Relaxed crystal structures

Ta3W2Sb (P4/nmm), relaxed in r2SCAN+rVV10:
{"group": "P4/nmm", "origin": 2, "cell": {"a": 3.273, "c": 20.864}, "sites": [["Sb", "2c", 0.25, 0.25, 0.0744], ["Ta", "2c", 0.25, 0.25, 0.8385], ["W", "2c", 0.25, 0.25, 0.2316], ["Ta", "2c", 0.25, 0.25, 0.6912], ["W", "2c", 0.25, 0.25, 0.3854], ["Ta", "2c", 0.25, 0.25, 0.5409]]}

Ta3W2Sn (P4/nmm), relaxed in r2SCAN+rVV10:
{"group": "P4/nmm", "origin": 2, "cell": {"a": 3.285, "c": 19.947}, "sites": [["Sn", "2c", 0.25, 0.25, 0.0591], ["Ta", "2c", 0.25, 0.25, 0.854], ["W", "2c", 0.25, 0.25, 0.2203], ["Ta", "2c", 0.25, 0.25, 0.6993], ["W", "2c", 0.25, 0.25, 0.3806], ["Ta", "2c", 0.25, 0.25, 0.5427]]}

Ta3WNS (P4mm), relaxed in r2SCAN+rVV10:
{"group": "P4mm", "cell": {"a": 3.13, "c": 9.142}, "sites": [["Ta", "1a", 0, 0, 0.1], ["N", "1b", 0.5, 0.5, 0.069], ["W", "1b", 0.5, 0.5, 0.3034], ["Ta", "1a", 0, 0, 0.4689], ["Ta", "1b", 0.5, 0.5, 0.677], ["S", "1a", 0, 0, 0.8138]]}

Sc2W5O2 (I4/mmm), relaxed in r2SCAN+rVV10:
{"group": "I4/mmm", "cell": {"a": 3.14, "c": 25.16}, "sites": [["W", "2a", 0, 0, 0], ["W", "4e", 0, 0, 0.436], ["W", "4e", 0, 0, 0.1233], ["O", "4e", 0, 0, 0.2119], ["Sc", "4e", 0, 0, 0.3014]]}

Y2W5O2 (I4/mmm), relaxed in r2SCAN+rVV10:
{"group": "I4/mmm", "cell": {"a": 3.237, "c": 25.727}, "sites": [["W", "2a", 0, 0, 0], ["W", "4e", 0, 0, 0.4384], ["W", "4e", 0, 0, 0.1174], ["O", "4e", 0, 0, 0.2085], ["Y", "4e", 0, 0, 0.3044]]}

Zr2Ta2W3O2 (I4/mmm), relaxed in r2SCAN+rVV10:
{"group": "I4/mmm", "cell": {"a": 3.197, "c": 25.768}, "sites": [["W", "2a", 0, 0, 0], ["Ta", "4e", 0, 0, 0.4362], ["W", "4e", 0, 0, 0.1243], ["O", "4e", 0, 0, 0.2133], ["Zr", "4e", 0, 0, 0.3044]]}

Sc2W7 (I4/mmm), relaxed in r2SCAN+rVV10:
{"group": "I4/mmm", "cell": {"a": 3.173, "c": 31.065}, "sites": [["W", "2a", 0, 0, 0], ["W", "4e", 0, 0, 0.4497], ["W", "4e", 0, 0, 0.1021], ["W", "4e", 0, 0, 0.3495], ["Sc", "4e", 0, 0, 0.2077]]}

Sc2W7 (I4/mmm), relaxed in r2SCAN:
{"group": "I4/mmm", "cell": {"a": 3.181, "c": 31.192}, "sites": [["W", "2a", 0, 0, 0], ["W", "4e", 0, 0, 0.4498], ["W", "4e", 0, 0, 0.1019], ["W", "4e", 0, 0, 0.3499], ["Sc", "4e", 0, 0, 0.2073]]}

Sc2TaW5Re (I4mm), relaxed in r2SCAN:
{"group": "I4mm", "cell": {"a": 3.191, "c": 31.062}, "sites": [["Sc", "2a", 0, 0, 0.7923], ["W", "2a", 0, 0, 0.3495], ["W", "2a", 0, 0, 0.8981], ["W", "2a", 0, 0, 0.4495], ["W", "2a", 0, 0, 0.0004], ["W", "2a", 0, 0, 0.5499], ["Ta", "2a", 0, 0, 0.1046], ["Re", "2a", 0, 0, 0.653], ["Sc", "2a", 0, 0, 0.2066]]}

Sc2Ta2W3Re2 (I4/mmm), relaxed in r2SCAN+rVV10:
{"group": "I4/mmm", "cell": {"a": 3.193, "c": 30.772}, "sites": [["W", "2a", 0, 0, 0], ["W", "4e", 0, 0, 0.4497], ["Ta", "4e", 0, 0, 0.1048], ["Re", "4e", 0, 0, 0.3463], ["Sc", "4e", 0, 0, 0.2074]]}

Ta2W3Re2Al2 (I4/mmm), relaxed in r2SCAN+rVV10:
{"group": "I4/mmm", "cell": {"a": 3.186, "c": 27.54}, "sites": [["W", "2a", 0, 0, 0], ["W", "4e", 0, 0, 0.4436], ["Ta", "4e", 0, 0, 0.1176], ["Re", "4e", 0, 0, 0.3277], ["Al", "4e", 0, 0, 0.2235]]}

Lu2Ta2W3Re2 (I4/mmm), relaxed in r2SCAN+rVV10:
{"group": "I4/mmm", "cell": {"a": 3.212, "c": 31.675}, "sites": [["W", "2a", 0, 0, 0], ["W", "4e", 0, 0, 0.4514], ["Ta", "4e", 0, 0, 0.1013], ["Re", "4e", 0, 0, 0.3518], ["Lu", "4e", 0, 0, 0.2044]]}

Sc2Ta2W3Re2 (I4/mmm), relaxed in r2SCAN:
{"group": "I4/mmm", "cell": {"a": 3.202, "c": 30.901}, "sites": [["W", "2a", 0, 0, 0], ["W", "4e", 0, 0, 0.4499], ["Ta", "4e", 0, 0, 0.1047], ["Re", "4e", 0, 0, 0.3466], ["Sc", "4e", 0, 0, 0.207]]}

Sc2Ta2W3Re2 (I4mm), relaxed in r2SCAN+rVV10:
{"group": "I4mm", "cell": {"a": 3.207, "c": 29.412}, "sites": [["W", "2a", 0, 0, 0], ["Sc", "2a", 0, 0, 0.5639], ["Re", "2a", 0, 0, 0.1195], ["Sc", "2a", 0, 0, 0.6758], ["Re", "2a", 0, 0, 0.2349], ["Ta", "2a", 0, 0, 0.7846], ["W", "2a", 0, 0, 0.3412], ["Ta", "2a", 0, 0, 0.8946], ["W", "2a", 0, 0, 0.4519]]}

Sc2W7 (I4/mmm), no spin, relaxed in r2SCAN+rVV10:
{"group": "I4/mmm", "cell": {"a": 3.176, "c": 30.03}, "sites": [["W", "2a", 0, 0, 0], ["W", "4e", 0, 0, 0.4496], ["Sc", "4e", 0, 0, 0.1128], ["W", "4e", 0, 0, 0.3259], ["W", "4e", 0, 0, 0.2222]]}

Sc2Ta2W3Re2 (P-3m1), relaxed in r2SCAN+rVV10:
{"group": "P-3m1", "cell": {"a": 5.298, "c": 13.095}, "sites": [["Re", "1a", 0, 0, 0], ["Ta", "2d", "1/3", "2/3", 0.6625], ["Re", "3f", 0.5, 0, 0.5], ["W", "6i", 0.8336, 0.1664, 0.1675], ["Ta", "2c", 0, 0, 0.3797], ["Sc", "2d", "1/3", "2/3", 0.0416], ["Sc", "2d", "1/3", "2/3", 0.2944]]}

Sc2Ta2W3Re2 (P-3m1), relaxed in r2SCAN+rVV10:
{"group": "P-3m1", "cell": {"a": 4.554, "c": 8.429}, "sites": [["W", "1a", 0, 0, 0], ["Sc", "2d", "1/3", "2/3", 0.1113], ["Re", "2d", "1/3", "2/3", 0.7628], ["Ta", "2c", 0, 0, 0.328], ["W", "2d", "1/3", "2/3", 0.4572]]}
